Relaxed structures from a DFT study of gaseous SeS2; name: selenium disulfide

They can include metastable forms and fragments. An ion may have rearranged or come apart. Learned potentials proposed many of the starting structures.

The neutral form of SeS2 (2 S and 1 Se atoms, singlet), relaxed in ωB97X-D3(BJ):
3
pbc="F F F"
Se 0.318 0.638 0.267
S -1.587 0.038 0.717
S 1.269 -0.676 -0.983

The cation of SeS2 (2 S and 1 Se atoms, charge +1, doublet), relaxed in ωB97X-D3(BJ):
3
pbc="F F F"
Se 0.519 1.144 0.44
S -1.092 -0.374 0.245
S 0.573 -0.77 -0.684

The anion of SeS2 (2 S and 1 Se atoms, charge -1, doublet), relaxed in ωB97X-D3(BJ):
3
pbc="F F F"
Se 0.359 0.647 0.245
S -1.609 0.125 0.781
S 1.251 -0.773 -1.027
